Relaxed structures: In0.4375Al0.5625As0.75Sb0.25/In0.4375Al0.5625As on InP(001)

Each layer is strained to the substrate's lattice, and an alloy is one quasirandom cell.

A superlattice of the two layers (Al28As42In20Sb6), relaxed in r2SCAN:
96
Lattice="8.3226 0 0 0 8.3226 0 0 0 35.5055" pbc="T T T"
In 8.199 4.154 0.691
In 4.287 4.194 0.803
Al 4.198 8.284 0.845
Al 8.281 8.304 0.79
As 2.066 8.252 2.148
As 6.254 8.312 2.271
Sb 2.041 4.227 2.358
As 6.288 4.15 2.478
Al 6.327 6.285 3.723
Al 6.244 2.021 3.763
Al 1.98 6.407 3.766
In 2.102 1.932 3.864
As 8.197 1.954 5.245
As 8.304 6.375 5.194
As 4.306 2.049 5.32
Sb 4.164 6.256 5.254
Al 8.281 0.002 6.7
In 8.299 4.163 6.674
Al 4.202 0.081 6.773
Al 4.196 4.06 6.763
As 2.063 0.057 8.022
As 2.165 4.078 8.148
As 6.26 8.268 8.124
As 6.166 4.19 8.251
Al 6.233 6.282 9.547
In 2.098 6.267 9.58
In 2.078 2.016 9.79
In 6.244 2.005 9.773
Sb 8.215 6.341 11.249
Sb 4.278 6.374 11.261
As 4.173 1.949 11.381
As 8.309 1.957 11.37
In 4.285 4.109 12.828
In 8.204 4.085 12.849
Al 4.191 0.071 12.947
Al 8.29 0.077 12.926
As 2.075 8.295 14.273
As 6.243 0.067 14.384
Sb 2.091 4.241 14.457
As 6.235 4.116 14.569
Al 6.299 6.293 15.758
Al 6.218 2.048 15.936
Al 2.016 6.424 15.865
In 2.129 1.97 16
As 8.285 6.313 17.197
As 8.214 2.049 17.349
Sb 4.197 6.307 17.369
As 4.29 2.041 17.522
In 8.289 4.217 18.802
Al 4.195 4.112 18.873
In 8.257 8.297 18.91
Al 4.218 0.067 18.994
As 2.171 4.248 20.26
As 2.155 8.253 20.337
As 6.149 4.174 20.376
As 6.161 0.011 20.499
Al 2.128 6.224 21.734
In 2.101 2.115 21.803
Al 6.215 2.126 21.795
Al 6.197 6.217 21.784
As 0.009 6.14 23.061
As 8.207 2.188 23.217
As 4.153 6.238 23.19
As 4.273 2.091 23.304
Al 4.184 4.196 24.604
Al 8.288 4.209 24.607
Al 4.19 8.294 24.603
In 8.284 8.28 24.615
As 2.088 4.169 25.901
As 2.192 0.004 26.005
As 6.221 4.28 26.015
As 6.118 8.215 26.12
In 2.145 2.12 27.538
In 6.182 2.115 27.542
In 2.143 6.213 27.542
Al 6.186 6.215 27.545
As 8.22 6.218 28.9
As 0.006 2.104 29.016
As 4.274 6.203 29.117
As 4.159 2.111 29.233
Al 4.183 8.285 30.49
In 8.296 8.285 30.485
Al 4.191 4.192 30.591
In 8.283 4.199 30.565
As 2.179 8.197 31.909
As 2.171 4.277 32.008
As 6.135 8.319 31.979
As 6.141 4.157 32.116
In 2.125 2.04 33.405
Al 6.194 2.016 33.405
Al 2.113 6.278 33.439
Al 6.209 6.298 33.393
As 8.293 6.36 34.741
As 8.21 1.941 34.798
As 4.192 6.355 34.814
As 4.274 1.966 34.924
